Relaxed surfaces of Cu2GeTe2S (Imm2)

Miller indices refer to the conventional cell with roughly a = 4.2 Å, b = 12.4 Å, c = 5.6 Å. A slab's termination, or an adsorbate's site, needn't be the most stable one. Unless it was free, the lattice is the bulk crystal's, which may come from another functional.

A (010) slab (4 Cu, 2 Ge, 2 S and 4 Te atoms), relaxed in RPBE:
12
Lattice="4.2584 0 0 0 5.7295 0 0 0 24.8091" pbc="T T F"
Te 0 4.367 7.084
Cu 2.129 3.21 7.969
Ge 0 0.136 9.241
S 2.129 1.413 9.316
Cu 2.129 2.817 11.15
Te 0 4.288 11.431
Te 2.129 1.423 13.378
Cu 0 5.682 13.659
S 0 4.278 15.494
Ge 2.129 3 15.568
Cu 0 0.345 16.84
Te 2.129 1.503 17.725

A (010) slab with H added as an adsorbate (8 Cu, 4 Ge, 1 H, 4 S and 8 Te atoms), relaxed in RPBE with the first 16 atoms held:
25
Lattice="4.2584 5.7295 0 -4.2584 5.7295 0 0 0 24.8091" pbc="T T F"
Te 0 4.367 5.834
Te 0 10.097 5.834
Cu -2.129 3.21 6.719
Cu 2.129 3.21 6.719
Ge 0 0.136 7.991
Ge 0 5.865 7.991
S -2.129 7.142 8.066
S 2.129 7.142 8.066
Cu -2.129 8.547 9.9
Cu 2.129 8.547 9.9
Te 0 4.288 10.181
Te 0 10.018 10.181
Te -2.129 7.153 12.128
Te 2.129 7.153 12.128
Cu 0 5.682 12.409
Cu 0 11.411 12.409
Ge 2.129 3.172 14.184
Ge -2.129 3.004 14.315
S -0.118 4.308 14.27
S 0.118 10.038 14.27
Cu -0.185 0.287 15.669
Cu 0.185 6.017 15.669
Te -2.129 7.02 16.245
Te 2.129 7.34 16.581
H -2.129 8.206 17.45

A (010) slab with H added as an adsorbate (8 Cu, 4 Ge, 1 H, 4 S and 8 Te atoms), relaxed in RPBE with the first 16 atoms held:
25
Lattice="4.2584 5.7295 0 -4.2584 5.7295 0 0 0 24.8091" pbc="T T F"
Te 0 4.367 5.834
Te 0 10.097 5.834
Cu -2.129 3.21 6.719
Cu 2.129 3.21 6.719
Ge 0 0.136 7.991
Ge 0 5.865 7.991
S -2.129 7.142 8.066
S 2.129 7.142 8.066
Cu -2.129 8.547 9.9
Cu 2.129 8.547 9.9
Te 0 4.288 10.181
Te 0 10.018 10.181
Te -2.129 7.153 12.128
Te 2.129 7.153 12.128
Cu 0 5.682 12.409
Cu 0 11.411 12.409
Ge 2.112 3.067 14.235
S 0.009 4.22 14.184
Ge -2.21 3.069 14.298
S -0.07 10.055 14.291
Cu 0.666 5.841 15.489
Cu -0.145 0.357 15.655
H -0.923 6.445 16.091
Te -2.365 7.354 16.547
Te 2.152 7.445 16.622

A (010) slab with N added as an adsorbate (8 Cu, 4 Ge, 1 N, 4 S and 8 Te atoms), relaxed in RPBE with the first 16 atoms held:
25
Lattice="4.2584 5.7295 0 -4.2584 5.7295 0 0 0 24.8091" pbc="T T F"
Te 0 4.367 5.834
Te 0 10.097 5.834
Cu -2.129 3.21 6.719
Cu 2.129 3.21 6.719
Ge 0 0.136 7.991
Ge 0 5.865 7.991
S -2.129 7.142 8.066
S 2.129 7.142 8.066
Cu -2.129 8.547 9.9
Cu 2.129 8.547 9.9
Te 0 4.288 10.181
Te 0 10.018 10.181
Te -2.129 7.153 12.128
Te 2.129 7.153 12.128
Cu 0 5.682 12.409
Cu 0 11.411 12.409
S -0.256 10.041 14.109
S 0.163 4.267 14.343
Ge 2.1 2.841 14.374
Ge -1.844 2.787 14.553
N 1.012 9.686 15.124
Cu 0.416 6.025 15.777
Cu -3.743 5.704 15.977
Te -1.729 7.218 16.599
Te 2.645 6.984 16.699

A (010) slab (8 Cu, 4 Ge, 4 S and 8 Te atoms), relaxed in RPBE with the first 16 atoms held:
24
Lattice="4.2584 5.7295 0 -4.2584 5.7295 0 0 0 24.8091" pbc="T T F"
Te 0 4.367 5.834
Te 0 10.097 5.834
Cu -2.129 3.21 6.719
Cu 2.129 3.21 6.719
Ge 0 0.136 7.991
Ge 0 5.865 7.991
S -2.129 7.142 8.066
S 2.129 7.142 8.066
Cu -2.129 8.547 9.9
Cu 2.129 8.547 9.9
Te 0 4.288 10.181
Te 0 10.018 10.181
Te -2.129 7.153 12.128
Te 2.129 7.153 12.128
Cu 0 5.682 12.409
Cu 0 11.411 12.409
S -0.003 4.276 14.244
S 0.002 10.004 14.243
Ge -2.127 2.997 14.321
Ge 2.13 2.999 14.32
Cu 0.004 0.339 15.594
Cu -0.001 6.069 15.596
Te -2.128 7.233 16.48
Te 2.131 7.228 16.477

A (010) slab with OH added as an adsorbate (8 Cu, 4 Ge, 1 H, 1 O, 4 S and 8 Te atoms), relaxed in RPBE with the first 16 atoms held:
26
Lattice="4.2584 5.7295 0 -4.2584 5.7295 0 0 0 24.8091" pbc="T T F"
Te 0 4.367 5.834
Te 0 10.097 5.834
Cu -2.129 3.21 6.719
Cu 2.129 3.21 6.719
Ge 0 0.136 7.991
Ge 0 5.865 7.991
S -2.129 7.142 8.066
S 2.129 7.142 8.066
Cu -2.129 8.547 9.9
Cu 2.129 8.547 9.9
Te 0 4.288 10.181
Te 0 10.018 10.181
Te -2.129 7.153 12.128
Te 2.129 7.153 12.128
Cu 0 5.682 12.409
Cu 0 11.411 12.409
S -0.125 4.198 14.082
Ge -2.094 2.985 14.28
S 0.165 10.028 14.304
Ge -1.974 8.623 14.725
Cu -3.944 6.085 15.705
Cu 0.507 5.618 15.818
O 1.763 4.074 16.214
Te 2.432 7.348 16.497
Te -1.644 6.76 16.63
H 2.518 4.19 16.821

A (010) slab with OH added as an adsorbate (8 Cu, 4 Ge, 1 H, 1 O, 4 S and 8 Te atoms), relaxed in RPBE with the first 16 atoms held:
26
Lattice="4.2584 5.7295 0 -4.2584 5.7295 0 0 0 24.8091" pbc="T T F"
Te 0 4.367 5.834
Te 0 10.097 5.834
Cu -2.129 3.21 6.719
Cu 2.129 3.21 6.719
Ge 0 0.136 7.991
Ge 0 5.865 7.991
S -2.129 7.142 8.066
S 2.129 7.142 8.066
Cu -2.129 8.547 9.9
Cu 2.129 8.547 9.9
Te 0 4.288 10.181
Te 0 10.018 10.181
Te -2.129 7.153 12.128
Te 2.129 7.153 12.128
Cu 0 5.682 12.409
Cu 0 11.411 12.409
S 0.096 4.236 14.17
S -0.096 9.966 14.17
Ge 2.129 3.019 14.273
Ge -2.129 2.912 14.874
Cu -4.092 5.857 15.747
Cu -0.166 5.857 15.747
O -2.129 4.152 16.331
Te -2.129 7.387 16.484
Te 2.129 6.626 16.685
H -2.129 3.601 17.14

A (010) slab with OH added as an adsorbate (8 Cu, 4 Ge, 1 H, 1 O, 4 S and 8 Te atoms), relaxed in RPBE with the first 16 atoms held:
26
Lattice="4.2584 5.7295 0 -4.2584 5.7295 0 0 0 24.8091" pbc="T T F"
Te 0 4.367 5.834
Te 0 10.097 5.834
Cu -2.129 3.21 6.719
Cu 2.129 3.21 6.719
Ge 0 0.136 7.991
Ge 0 5.865 7.991
S -2.129 7.142 8.066
S 2.129 7.142 8.066
Cu -2.129 8.547 9.9
Cu 2.129 8.547 9.9
Te 0 4.288 10.181
Te 0 10.018 10.181
Te -2.129 7.153 12.128
Te 2.129 7.153 12.128
Cu 0 5.682 12.409
Cu 0 11.411 12.409
Ge 2.126 3.141 14.189
Ge -2.134 3.016 14.314
S -0.073 4.301 14.268
S 0.072 10.042 14.277
Cu -0.178 0.306 15.681
Cu 0.17 6.028 15.664
Te -2.13 6.981 16.196
Te 2.12 7.353 16.589
O -2.16 8.248 17.786
H -1.229 8.374 18.046
